Relaxed structures: C2/m NbSb2(20-1) on P42/mnm Ti2N(110)

3 cells of NbSb2(20-1) on 4 of Ti2N(110), with [112] along [1-11]; the film is strained by +4.3% and +0.9% in the plane and −1.3% along its normal. The learned potential PET-MAD placed the film on the substrate, for up to three pairs of terminations. DFT then relaxed up to 6 Å on each side of the interface, with the rest of the substrate held and the rest of the film rigid, and the same atoms of each slab alone.

The interface (32 N, 18 Nb, 36 Sb and 64 Ti atoms), relaxed in r2SCAN+rVV10:
150
Lattice="3.0236 6.9766 0 -9.0707 6.9766 0 0 0 40.32" pbc="T T F"
N -6.049 6.972 6.684
N -3.026 6.972 6.684
N -0.002 6.972 6.684
N 3.021 6.972 6.684
Ti -1.512 1.412 6.902
N -1.513 3.483 6.886
N 1.51 3.483 6.886
Ti -4.535 5.556 6.902
Ti -1.511 5.556 6.902
Ti 1.512 5.556 6.902
Ti -7.559 8.388 6.902
Ti -4.536 8.388 6.902
Ti -1.512 8.388 6.902
N -4.537 10.46 6.886
N -1.513 10.46 6.886
Ti -4.535 12.533 6.902
Ti -3.024 3.485 8.153
Ti 0 3.485 8.153
Ti -6.047 10.462 8.153
Ti -3.024 10.462 8.153
Ti -6.047 6.972 8.844
Ti -3.024 6.972 8.844
Ti 0 6.972 8.844
Ti -6.047 13.949 8.844
N -3.024 3.486 10.235
N -0.001 3.486 10.235
N -6.048 10.463 10.235
N -3.024 10.463 10.235
Ti -1.512 2.065 10.258
Ti -4.536 4.904 10.26
Ti -1.512 4.904 10.26
Ti 1.511 4.904 10.26
N -7.559 6.972 10.266
N -4.535 6.972 10.266
N -1.512 6.972 10.266
N 1.512 6.972 10.266
Ti -7.559 9.042 10.258
Ti -4.536 9.042 10.258
Ti -1.512 9.042 10.258
Ti -4.536 11.881 10.26
Ti 0 0 11.654
Ti -6.047 6.977 11.654
Ti -3.024 6.977 11.654
Ti 0 6.977 11.654
Ti -3.024 3.488 12.304
Ti 0 3.488 12.304
Ti -6.047 10.465 12.304
Ti -3.024 10.465 12.304
N 0 0 13.723
Ti -1.512 1.419 13.723
N -4.535 3.488 13.723
N -1.512 3.488 13.723
N 1.512 3.488 13.723
Ti -4.535 5.558 13.723
Ti -1.512 5.558 13.723
Ti 1.512 5.558 13.723
N -6.047 6.977 13.723
N -3.024 6.977 13.723
N 0 6.977 13.723
Ti -7.559 8.396 13.723
Ti -4.535 8.396 13.723
Ti -1.512 8.396 13.723
N -4.535 10.465 13.723
Ti -4.535 12.534 13.723
Ti -3.024 3.514 15.139
Ti -0.011 3.504 15.133
Ti -6.047 10.492 15.097
Ti -3.019 10.497 15.126
Ti -6.05 6.936 15.81
Ti -3.023 6.925 15.795
Ti -0.006 6.936 15.797
Ti -6.047 13.948 15.788
Ti -1.515 2.061 17.145
Ti 1.49 4.894 17.147
Ti -4.535 9.045 17.074
Ti -1.515 9.037 17.107
Ti -7.55 9.053 17.116
N -6.048 10.468 17.091
N -3.03 3.472 17.188
N -0.012 3.476 17.181
Ti -4.551 4.871 17.235
N -1.491 6.973 17.248
N -3.026 10.456 17.184
Ti -4.529 11.883 17.196
Ti -1.521 4.886 17.262
N -7.569 6.993 17.272
N -4.529 6.957 17.277
N 1.49 6.96 17.257
Ti -2.99 7.036 18.587
Ti 2.987 6.951 18.593
Ti -0.015 7.021 18.66
Ti -6.026 7.145 18.654
Ti -5.998 10.591 19.091
Ti -3.046 3.252 19.209
Ti 0.068 3.331 19.219
Ti -3.203 10.072 19.22
Sb -4.596 12.62 20.463
Sb -1.274 5.312 20.589
Sb -1.546 1.36 20.698
Sb -4.224 7.626 20.924
Sb -7.227 9.584 21.144
Sb -4.681 3.851 21.274
Nb 1.649 5.559 21.67
Nb -1.401 7.983 21.713
Nb -4.459 10.284 21.967
Nb -0.233 3.363 22.87
Nb -3.208 5.694 22.897
Nb -6.124 7.931 23.018
Sb 0.083 0.445 23.386
Sb -2.944 2.796 23.47
Sb -6.051 5.202 23.539
Sb -0.405 6.126 23.773
Sb -3.388 8.415 23.915
Sb -6.521 10.804 23.902
Sb -0.041 3.491 25.859
Sb -3.064 5.816 25.859
Sb -6.088 8.142 25.859
Sb 2.518 6.77 26.184
Sb -0.506 9.096 26.184
Sb -3.529 11.421 26.184
Nb -0.274 6.298 26.799
Nb -3.297 8.624 26.799
Nb -6.321 10.95 26.799
Nb -2.086 3.971 27.925
Nb -5.11 6.296 27.925
Nb -8.133 8.622 27.925
Sb 1.173 8.146 28.542
Sb -1.851 10.472 28.542
Sb -4.875 12.797 28.542
Sb 0.703 4.45 28.866
Sb -2.32 6.775 28.866
Sb -5.344 9.101 28.866
Sb -1.974 4.111 30.839
Sb -4.998 6.437 30.839
Sb -8.021 8.762 30.839
Sb 0.582 7.4 31.225
Sb -2.442 9.725 31.225
Sb -5.465 12.051 31.225
Nb 0.822 4.599 31.763
Nb -2.201 6.925 31.763
Nb -5.225 9.251 31.763
Nb -0.984 2.283 32.825
Nb -4.008 4.609 32.825
Nb -7.031 6.934 32.825
Sb 2.277 6.452 33.615
Sb -0.747 8.778 33.615
Sb -3.771 11.103 33.615
Sb -1.274 5.01 33.823
Sb -4.297 7.336 33.823
Sb -7.321 9.661 33.823

The strained slab of C2/m NbSb2(20-1) alone (18 Nb and 36 Sb atoms), relaxed in r2SCAN+rVV10:
54
Lattice="3.0236 6.9766 0 -9.0707 6.9766 0 0 0 26.88" pbc="T T F"
Sb -1.183 5.298 6.938
Sb -4.205 7.625 6.937
Sb -7.226 9.95 6.937
Sb -1.722 1.522 7.135
Sb -4.749 3.843 7.136
Sb -7.771 6.173 7.137
Nb 1.535 5.681 7.934
Nb -1.483 8.004 7.935
Nb -4.511 10.334 7.935
Nb -0.225 3.426 8.988
Nb -3.249 5.75 8.988
Nb -6.275 8.079 8.988
Sb -0.011 0.59 9.491
Sb -3.033 2.915 9.491
Sb -6.057 5.242 9.491
Sb -0.492 6.19 9.948
Sb -3.515 8.516 9.945
Sb -6.539 10.843 9.947
Sb -0.119 3.548 11.937
Sb -3.143 5.874 11.937
Sb -6.167 8.2 11.937
Sb 2.439 6.828 12.261
Sb -0.584 9.153 12.261
Sb -3.608 11.479 12.261
Nb -0.352 6.356 12.876
Nb -3.376 8.681 12.876
Nb -6.399 11.007 12.876
Nb -2.165 4.028 14.002
Nb -5.189 6.354 14.002
Nb -8.212 8.679 14.002
Sb 1.094 8.204 14.619
Sb -1.93 10.529 14.619
Sb -4.953 12.855 14.619
Sb 0.625 4.507 14.944
Sb -2.399 6.833 14.944
Sb -5.423 9.158 14.944
Sb -2.053 4.169 16.916
Sb -5.076 6.494 16.916
Sb -8.1 8.82 16.916
Sb 0.503 7.457 17.302
Sb -2.521 9.783 17.302
Sb -5.544 12.108 17.302
Nb 0.743 4.657 17.84
Nb -2.28 6.983 17.84
Nb -5.304 9.308 17.84
Nb -1.063 2.341 18.903
Nb -4.087 4.666 18.903
Nb -7.11 6.992 18.903
Sb 2.198 6.51 19.692
Sb -0.826 8.835 19.692
Sb -3.849 11.161 19.692
Sb -1.353 5.068 19.9
Sb -4.376 7.393 19.9
Sb -7.4 9.719 19.9

The interface (32 N, 18 Nb, 36 Sb and 64 Ti atoms), relaxed in r2SCAN+rVV10:
150
Lattice="3.0236 6.9766 0 -9.0707 6.9766 0 0 0 40.96" pbc="T T F"
Ti -6.047 6.96 6.644
Ti -3.023 6.96 6.644
Ti 0 6.96 6.644
Ti -6.047 13.937 6.644
N -3.024 3.478 7.918
N 0 3.478 7.918
N -7.559 6.969 7.934
N -4.535 6.969 7.934
N -1.512 6.969 7.934
N 1.512 6.969 7.934
N -6.047 10.454 7.918
N -3.024 10.454 7.918
Ti -1.512 2.092 8.012
Ti -4.534 4.868 8.015
Ti -1.511 4.868 8.015
Ti 1.513 4.868 8.015
Ti -7.559 9.069 8.012
Ti -4.535 9.069 8.012
Ti -1.512 9.069 8.012
Ti -4.534 11.845 8.015
Ti -6.047 6.971 9.374
Ti -3.024 6.971 9.374
Ti 0 6.971 9.374
Ti -6.047 13.948 9.374
Ti -3.024 3.485 10.045
Ti 0 3.485 10.045
Ti -6.047 10.462 10.045
Ti -3.024 10.462 10.045
Ti -1.512 1.411 11.443
Ti -4.535 5.558 11.443
Ti -1.512 5.558 11.443
Ti 1.512 5.558 11.443
N -6.047 6.974 11.439
N -3.024 6.974 11.439
N 0 6.974 11.439
N 3.024 6.974 11.439
Ti -7.559 8.388 11.443
Ti -4.535 8.388 11.443
Ti -1.512 8.388 11.443
Ti -4.535 12.534 11.443
N -1.512 3.483 11.452
N -7.559 10.46 11.452
N -4.535 10.46 11.452
N -1.512 10.46 11.452
Ti -3.024 3.488 12.85
Ti 0 3.488 12.85
Ti -6.047 10.465 12.85
Ti -3.024 10.465 12.85
Ti 0 0 13.501
Ti -6.047 6.977 13.501
Ti -3.024 6.977 13.501
Ti 0 6.977 13.501
Ti -1.503 2.07 14.919
N -3.019 3.488 14.922
N -0.001 3.487 14.926
Ti -4.541 4.902 14.923
Ti -1.515 4.903 14.936
Ti 1.508 4.898 14.934
N -7.557 6.979 14.912
N -4.542 6.971 14.909
N -1.509 6.981 14.901
N 1.515 6.971 14.903
Ti -7.553 9.047 14.918
Ti -4.527 9.049 14.932
Ti -1.51 9.053 14.926
N -6.045 10.461 14.931
N -3.027 10.468 14.931
Ti -4.543 11.879 14.936
Ti -6.05 6.976 16.318
Ti -3.02 6.99 16.29
Ti 0.006 6.982 16.296
Ti 3.021 6.973 16.306
Ti -3.039 3.486 16.991
Ti 0.021 3.453 17.005
Ti -6.064 10.437 17.011
Ti -3.008 10.482 17.014
Ti -1.494 5.615 18.289
Ti -1.525 1.327 18.358
N -4.543 3.533 18.448
N -1.506 3.461 18.377
Ti 1.511 5.569 18.398
N -6.043 6.967 18.424
N -3.017 7.009 18.357
N -0.002 6.964 18.393
Ti -4.531 8.365 18.352
Ti -1.508 8.367 18.417
N -4.54 10.457 18.418
Ti -4.537 12.552 18.359
N -6.05 13.901 18.396
Ti -4.509 5.647 18.476
Ti -7.567 8.294 18.472
N -7.571 10.406 18.457
Ti -2.961 3.574 19.724
Ti -0.09 3.383 19.803
Ti -6.054 10.446 19.791
Ti -3.052 10.461 19.811
Sb -1.861 5.858 21.067
Sb -1.168 0.961 21.259
Sb -4.712 8.436 21.308
Sb -4.26 12.522 21.303
Sb -1.31 9.615 21.722
Sb 1.334 4.171 21.861
Nb -4.485 5.67 22.272
Nb -7.503 8.267 22.307
Nb -1.503 3.493 22.529
Nb -3.335 10.525 23.441
Nb -6.262 12.891 23.471
Nb -0.104 8.09 23.576
Sb -3.015 7.61 23.966
Sb -0.062 5.398 24.102
Sb -6.036 10.006 24.057
Sb -6.503 6.352 24.375
Sb -0.404 1.649 24.455
Sb -3.547 3.985 24.466
Sb -0.091 8.336 26.426
Sb -3.115 10.661 26.426
Sb -6.138 12.987 26.426
Sb -0.556 4.638 26.751
Sb -3.58 6.964 26.751
Sb -6.603 9.29 26.751
Nb -0.324 1.841 27.366
Nb -3.347 4.167 27.366
Nb -6.371 6.492 27.366
Nb 0.887 6.49 28.492
Nb -2.137 8.816 28.492
Nb -5.16 11.141 28.492
Sb 1.122 3.689 29.109
Sb -1.901 6.014 29.109
Sb -4.925 8.34 29.109
Sb -2.37 2.318 29.433
Sb -5.394 4.644 29.433
Sb -8.418 6.969 29.433
Sb 0.999 6.631 31.406
Sb -2.024 8.956 31.406
Sb -5.048 11.282 31.406
Sb 0.531 2.943 31.792
Sb -2.492 5.268 31.792
Sb -5.516 7.594 31.792
Nb -2.252 2.468 32.329
Nb -5.275 4.794 32.329
Nb -8.299 7.119 32.329
Nb 1.989 4.803 33.392
Nb -1.034 7.128 33.392
Nb -4.058 9.454 33.392
Sb -0.797 4.321 34.182
Sb -3.821 6.646 34.182
Sb -6.844 8.972 34.182
Sb 1.699 7.53 34.39
Sb -1.324 9.855 34.39
Sb -4.348 12.181 34.39
